Relaxed structures: amorphous Ge18Si10S72

A learned potential made each cell by melting and quenching, and set its density. DFT then relaxed only the atoms.

A cell of the glass (Ge14S57Si8), relaxed in r2SCAN-D3:
79
Lattice="13.6343 0 0 0 13.6343 0 0 0 13.6343" pbc="T T T"
S 3.62 12.272 0.023
Ge 12.917 2.802 0.298
S 4.63 2.12 0.615
S 8.06 4.699 0.634
Ge 2.468 1.709 0.85
Si 12.263 8.877 0.982
S 4.934 5.674 1.126
S 0.058 10.403 1.44
S 12.588 0.943 1.505
S 6.892 6.185 1.467
S 11.995 4.219 1.748
S 9.395 1.732 2.242
Ge 4.754 3.699 2.183
Si 11.411 2.358 2.613
Ge 8.327 3.649 2.574
S 2.053 1.832 3.046
S 11.566 8.404 2.953
S 2.795 3.736 3.286
Ge 12.802 10.182 3.468
S 6.39 3.264 3.606
S 3.514 12.407 3.691
S 4.999 0.246 3.948
S 9.457 5.019 3.928
S 4.915 10.788 3.971
S 11.706 11.95 4.261
S 11.912 2.303 4.686
S 6.164 7.058 4.934
S 4.581 5.769 5.178
S 0.589 10.037 5.169
Si 5.761 12.338 5.194
Ge 10.184 3.515 5.392
S 7.843 12.24 5.594
Si 13.16 11.779 5.827
Ge 5.861 9.036 5.94
S 8.616 2.073 6.071
S 0.745 13.501 6.1
S 1.343 6.323 6.186
S 2.091 2.954 6.689
S 7.337 3.483 6.863
Ge 3.468 6.632 6.895
S 10.735 4.737 7.177
S 4.978 12.276 7.185
S 4.082 8.706 7.275
S 3.483 1.704 7.552
Si 7.053 12.112 7.586
S 12.334 11.643 7.801
S 0.385 5.671 7.911
Si 13.412 13.48 8.007
S 12.255 1.653 8.097
Ge 8.845 4.327 8.271
Si 1.941 4.284 8.361
S 7.663 10.239 8.426
S 3.707 5.4 8.743
S 7.549 0.044 8.915
S 7.704 6.092 8.989
S 9.524 13.023 9.13
Ge 2.483 1.281 9.519
S 10.331 8.96 9.541
Ge 10.615 1.3 9.585
S 1.109 13.163 9.657
S 9.21 2.976 10.003
S 1.416 3.163 10.076
S 12.167 8.276 10.23
Ge 8.876 7.409 10.351
S 4.786 11.041 10.464
Ge 6.931 10.427 10.554
S 4.211 1.157 10.923
S 7.142 8.375 11.39
S 11.296 0.919 11.684
Ge 4.801 12.829 11.796
S 10.007 6.282 11.889
S 11.531 2.929 12.199
Si 11.456 7.83 12.19
S 7.82 11.545 12.28
S 6.933 13.388 12.283
S 10.729 9.517 13.271
S 1.363 3.313 13.416
S 13.019 7.207 13.494
S 1.921 13.386 13.535

A cell of the glass (Ge14S57Si8), relaxed in r2SCAN-D3:
79
Lattice="13.6343 0 0 0 13.6343 0 0 0 13.6343" pbc="T T T"
S 2.598 2.959 0.05
S 1.839 6.158 0.26
Ge 0.197 11.731 0.306
S 9.652 13.304 0.4
S 5.419 4.975 1.023
S 12.902 0.953 1.239
S 8.758 1.331 1.244
S 4.764 8.45 1.239
Ge 3.215 4.705 1.283
S 2.12 11.85 1.482
S 7.922 7.147 1.593
S 12.072 11.212 1.565
Si 11.33 13.208 1.731
Si 5.87 6.799 2.028
S 10.778 5.006 2.251
S 7.409 0.565 2.6
S 12.621 5.755 2.745
Ge 9.342 6.484 3.207
Si 4.118 8.562 3.261
S 1.441 12.055 3.423
S 3.019 4.376 3.495
S 2 8.456 3.476
S 1.543 2.941 3.618
S 10.626 8.291 3.592
S 8.385 11.014 3.55
S 10.916 0.12 3.741
S 8.17 3.532 4.035
S 5.248 6.932 4.071
Ge 8.795 13.177 4.068
S 4.466 10.416 4.262
Si 2.339 10.359 4.381
S 12.841 5.695 4.78
Si 9.536 9.699 4.791
S 8.437 5.427 4.977
Ge 0.28 3.791 5.241
S 5.256 1.843 5.355
Ge 7.417 2.282 5.772
S 8.431 0.288 6.12
S 12.892 1.977 6.059
S 10.872 10.782 6.053
S 8.404 8.565 6.218
S 1.39 10.587 6.267
S 1.441 4.326 7.098
S 2.485 0.8 7.31
S 6.142 10.745 7.254
Ge 4.396 1.926 7.411
Ge 0.809 2.26 7.643
S 8.043 3.443 7.572
Ge 9.925 9.452 7.606
S 4.596 11.917 7.875
Ge 2.861 10.467 7.956
S 4.585 4.033 8.149
S 3.813 8.431 8.119
S 11.696 8.258 8.29
S 5.822 1.103 8.948
Si 6.394 3.157 8.902
S 8.685 6.479 8.928
S 6.913 9.792 8.93
S 11.769 4.699 9.041
S 8.789 10.535 9.238
S 1.38 11.269 9.464
S 13.538 1.822 9.633
Ge 10.828 6.666 9.572
Ge 3.398 7.963 10.26
Ge 13.331 3.908 10.412
S 1.18 7.847 10.428
S 1.808 4.631 10.618
S 6.966 3.708 10.878
Ge 7.848 5.76 10.855
S 4.553 6.205 11.026
Si 1.563 9.858 11.049
S 3.629 9.743 11.598
S 6.272 7.162 11.683
S 10.73 7.156 11.749
S 9.584 5.525 12.26
S 0.005 10.081 12.46
S 12.926 3.928 12.595
Si 1.383 4.437 12.715
S 13.375 0.099 13.043

A cell of the glass (Ge15S58Si8), relaxed in r2SCAN-D3:
81
Lattice="13.747 0 0 0 13.747 0 0 0 13.747" pbc="T T T"
S 5.481 5.128 0.077
S 10.639 0.84 0.182
S 6.187 1.89 0.311
Ge 0.135 3.717 0.335
Ge 2.959 10.754 0.291
S 0.466 1.585 0.835
S 8.444 8.801 0.756
S 2.935 12.921 0.906
S 1.78 5.041 1.139
Si 12.158 1.674 1.428
S 11.901 3.84 1.354
Ge 6.406 3.733 1.534
S 11.15 11.127 1.514
S 8.491 4.482 1.782
Ge 10.444 13.17 1.881
S 2.577 9.32 1.968
S 5.829 11.124 2.383
Ge 7.406 9.5 2.537
S 8.399 13.265 2.804
S 9.217 3.017 3.038
S 5.936 7.831 2.967
S 2.959 13.022 2.985
S 3.802 2.317 3.076
Ge 4.483 9.512 3.092
S 11.934 0.522 3.195
S 4.575 0.353 3.494
S 5.371 3.498 3.54
S 12.801 4.988 4.07
S 11.03 5.969 4.317
S 8.761 9.837 4.287
S 3.767 6.468 4.603
Ge 8.607 12.032 4.634
Ge 9.638 4.233 4.854
S 2.448 4.946 5.14
Ge 0.566 6.047 5.265
S 3.923 9.861 5.276
S 7.893 5.509 5.385
S 0.856 8.181 5.469
S 6.819 12.62 5.845
Si 3.026 8.053 5.855
S 10.364 12.598 5.901
S 10.654 2.798 6.212
S 7.182 2.216 6.438
S 2.557 1.396 6.575
S 2.913 13.127 6.911
S 0.566 1.488 6.987
Si 7.171 4.28 6.983
S 6.658 8.356 7.21
S 5.155 4.796 7.369
Si 9.005 2.418 7.548
S 7.339 11.765 7.65
S 3.136 7.665 7.935
Ge 9.408 12.615 7.92
Ge 5.261 6.913 8.128
S 8.562 4.237 8.593
S 9.53 0.911 8.911
Ge 1.94 12.994 8.94
S 0.566 1.039 9.017
S 9.562 8.035 9.107
Si 7.471 8.389 9.211
S 1.143 10.914 9.194
S 10.748 11.583 9.366
S 2.782 4.933 9.906
Ge 3.871 2.744 9.977
S 6.174 6.935 10.136
Ge 9.639 9.915 10.343
S 7.427 10.177 10.401
S 6.018 3.263 10.796
S 3.172 13 10.791
S 3.899 9.546 11.044
Si 2.35 11.017 10.954
Si 2.114 4.542 11.811
S 0.049 4.005 11.888
S 10.778 9.474 12.168
S 3.166 2.716 12.46
Si 5.285 3.3 12.729
S 4.767 10.41 12.728
S 1.174 10.678 12.702
S 8.382 12.234 13.045
S 2.296 6.151 13.211
Ge 9.554 10.643 13.697

A cell of the glass (Ge14S57Si8), relaxed in r2SCAN-D3:
79
Lattice="13.6343 0 0 0 13.6343 0 0 0 13.6343" pbc="T T T"
S 2.413 4.407 0.259
S 6.016 6.636 0.259
S 7.334 3.314 0.396
S 4.913 10.518 0.387
S 11.625 11.308 0.418
S 7.841 12.425 0.515
S 1.499 11.526 0.553
S 11.155 0.955 0.766
Si 7.673 5.398 0.854
S 4.41 0.027 1.004
Si 5.879 12.165 1.358
S 2.999 7.331 1.606
S 2.939 5.306 2.025
S 1.154 8.069 2.123
Ge 11.567 12.816 2.099
S 8.791 9.376 2.484
Ge 8.396 11.591 2.5
S 8.146 5.742 2.883
S 9.391 2.338 3.045
S 5.508 3.053 3.153
S 13.515 12.987 3.284
S 6.396 11.948 3.425
Ge 7.641 3.63 3.585
S 5.732 7.879 3.734
S 10.047 12.486 3.688
S 3.271 10.55 3.933
Ge 1.662 9.018 4.084
S 9.091 9.231 4.502
S 13.238 9.631 4.609
S 10.205 2.17 4.884
Si 4.382 9.011 4.946
S 5.283 3.809 5.095
S 11.495 3.84 5.063
S 12.97 13.192 5.241
Ge 7.162 8.399 5.34
S 2.748 7.751 5.551
S 1.682 2.463 5.681
S 7.22 3.261 5.746
S 2.967 0.87 5.867
S 11.405 7.216 6.124
Ge 13.3 11.153 6.216
S 5.706 9.698 6.472
S 7.64 6.588 6.593
Si 11.655 3.783 7.207
Ge 9.708 6.587 7.404
S 11.496 10.663 7.439
S 1.46 11.354 7.545
Ge 0.507 2.467 7.596
S 13.562 4.634 7.657
S 12.008 1.756 7.833
Si 11.769 8.572 7.761
Ge 3.658 1.21 7.953
S 9.915 4.497 8.205
S 0.103 7.993 8.35
S 4.927 13.105 8.513
S 8.256 0.934 8.573
S 5.154 2.744 8.581
S 10.134 8.059 9.041
Ge 1.216 9.76 9.116
Si 6.227 1.01 9.25
S 1.787 1.559 9.155
S 3.415 9.215 9.354
Ge 8.709 0.939 10.761
S 6.878 4.641 10.821
S 0.155 10.158 11.038
S 3.512 6.416 11.122
S 9.965 12.784 11.159
S 3.641 8.496 11.251
S 6.563 0.842 11.377
S 9.819 2.744 11.471
S 3.158 12.443 11.507
S 13.401 0.08 11.708
Ge 1.059 11.939 12.037
Ge 5.225 5.414 12.185
Si 8.334 4.039 12.27
Ge 11.509 13.142 12.756
S 4.093 3.627 12.993
S 9.316 5.72 13.141
Si 3.483 12.034 13.592

A cell of the glass (Ge15S59Si8), relaxed in r2SCAN-D3:
82
Lattice="13.8047 0 0 0 13.8047 0 0 0 13.8047" pbc="T T T"
Ge 5.299 13.417 0.101
Ge 1.624 0.041 0.278
S 7.295 5.146 0.321
S 5.501 1.797 0.546
S 4.075 6.638 0.73
S 3.382 12.577 0.874
S 6.82 12.137 1.1
Si 12.576 5.45 1.329
S 0.467 10.498 1.252
S 10.491 5.948 1.417
Ge 8.514 13.494 1.638
S 12.855 3.404 1.862
S 0.188 0.139 1.982
S 6.722 5.08 2.311
Si 5.417 6.764 2.395
S 6.208 8.757 2.575
S 0.084 6.411 2.733
Ge 13.524 11.938 2.879
S 9.835 12.209 2.904
S 7.996 1.108 3.276
S 2.55 3.808 3.355
Ge 0.358 4.311 3.426
S 2.832 9.653 3.38
S 2.611 1.856 3.973
Si 4.666 8.778 4.05
S 4.394 6.658 4.252
Si 8.936 13.379 4.449
S 2.316 12.616 5.204
Ge 2.857 10.462 5.44
S 13.38 3.873 5.5
S 11.789 5.163 5.595
S 7.631 12.187 5.66
S 4.978 9.863 5.861
S 10.268 0.247 5.968
S 7.565 3.326 6.025
Ge 3.249 2.007 6.142
S 12.55 6.961 6.259
S 5.102 0.872 6.634
S 4.047 4.009 6.642
S 1.425 9.264 6.642
Si 5.786 2.843 7.119
Si 8.97 12.83 7.165
Ge 1.616 13.072 7.3
S 1.585 1.458 7.543
S 13.316 12.324 7.531
Ge 8.329 3.732 8.085
S 13.211 6.725 8.188
S 8.871 5.858 8.296
S 9.964 11.299 8.29
S 2.98 11.937 8.647
Ge 1.579 10.19 8.668
S 8.028 0.015 8.807
S 11.642 3.766 8.877
S 10 2.525 9.016
S 6.428 3.197 9.12
S 13.419 11.108 9.213
S 11.815 7.362 9.579
Ge 10.551 5.515 9.727
Si 9.397 12.59 9.894
S 2.167 8.545 10.057
S 11.087 13.573 10.798
S 8.856 8.317 10.99
S 5.939 6.745 11.178
S 3.807 0.619 11.323
S 6.903 8.49 11.648
S 8.524 11.762 11.639
S 9.737 4.895 11.725
S 5.529 13.347 11.674
S 4.133 4.229 11.847
S 1.762 9.309 11.906
S 13.477 9.438 11.927
S 0.597 13.017 12.264
S 10.147 8.438 12.566
Si 10.147 12.839 12.552
Ge 3.933 2.277 12.857
Ge 10.797 6.324 13.05
Ge 5.388 5.639 13.054
S 13.008 5.992 13.111
Ge 13.401 11.29 13.2
S 9.469 0.706 13.716
S 1.894 2.226 13.728
S 11.251 11.524 13.795

A cell of the glass (Ge14S57Si8), relaxed in r2SCAN-D3:
79
Lattice="13.6343 0 0 0 13.6343 0 0 0 13.6343" pbc="T T T"
S 4.965 5.555 0.219
Si 3.658 3.892 0.478
Ge 11.119 0.865 0.658
S 11.989 5.717 0.738
S 2.125 7.75 0.816
S 8.687 11.435 0.802
S 9.082 1.449 1.122
Ge 3.224 9.694 1.119
S 1.402 0.502 1.448
Si 3.336 1.39 1.677
S 5.291 9.563 1.927
S 3.333 3.366 2.518
S 1.732 10.56 2.549
S 11.758 13.472 2.472
Ge 10.988 5.693 2.737
S 8.92 6.537 2.691
S 8.467 11.865 2.771
Ge 2.167 12.705 2.948
S 4.254 13.532 2.919
Ge 9.519 0.34 3.214
S 11.033 3.619 3.556
S 12.258 7.016 4.035
S 0.281 5.782 4.095
S 0.746 2.377 4.278
S 6.962 3.92 4.334
Ge 7.994 5.876 4.599
Ge 12.862 3.939 4.764
S 1.229 12.537 5.029
S 6.45 7.378 5.324
S 4.696 6.304 5.41
Ge 0.363 0.803 5.718
S 3.895 2.867 5.934
Ge 5.586 4.354 6.03
S 9.472 5.874 6.279
S 9.278 2.385 6.416
S 11.943 0.461 6.529
S 12.54 3.994 6.954
S 5.748 0.152 7.158
Si 11.229 2.355 7.278
Si 8.756 4.197 7.394
S 1.36 1.37 7.798
S 6.211 10.548 7.769
S 7.07 12.424 7.825
Ge 3.507 2.326 8.033
S 6.689 4.321 7.965
S 2.498 5.448 8.242
S 1.688 8.691 8.373
S 13.232 11.591 8.507
S 11.682 8.568 8.863
S 4.889 0.899 8.971
S 9.856 4.305 9.262
Ge 0.9 13.22 9.279
S 10.87 2.474 9.391
S 3.339 3.992 9.484
Si 1.047 10.365 9.551
S 8.099 7.593 9.658
S 5.482 10.097 9.654
Ge 1.898 6.963 9.807
S 2.568 11.864 9.825
Ge 9.925 8.734 10.208
S 8.893 10.677 10.533
Si 7.236 9.319 10.595
S 0.009 6.26 10.749
Si 12.628 8.131 10.75
S 0.177 0.941 10.873
S 3.622 7.258 11.182
S 0.333 9.667 11.427
S 10.958 8.005 12.045
S 13.291 13.117 12.263
S 6.661 8.664 12.529
S 11.271 13.081 12.457
S 3.642 10.876 12.925
S 1.925 4.68 13.121
Si 3.141 6.428 13.109
S 11.248 4.154 13.276
S 4.196 1.933 13.419
S 7.038 12.257 13.459
S 12.513 2.557 13.561
Ge 5.768 10.455 13.554
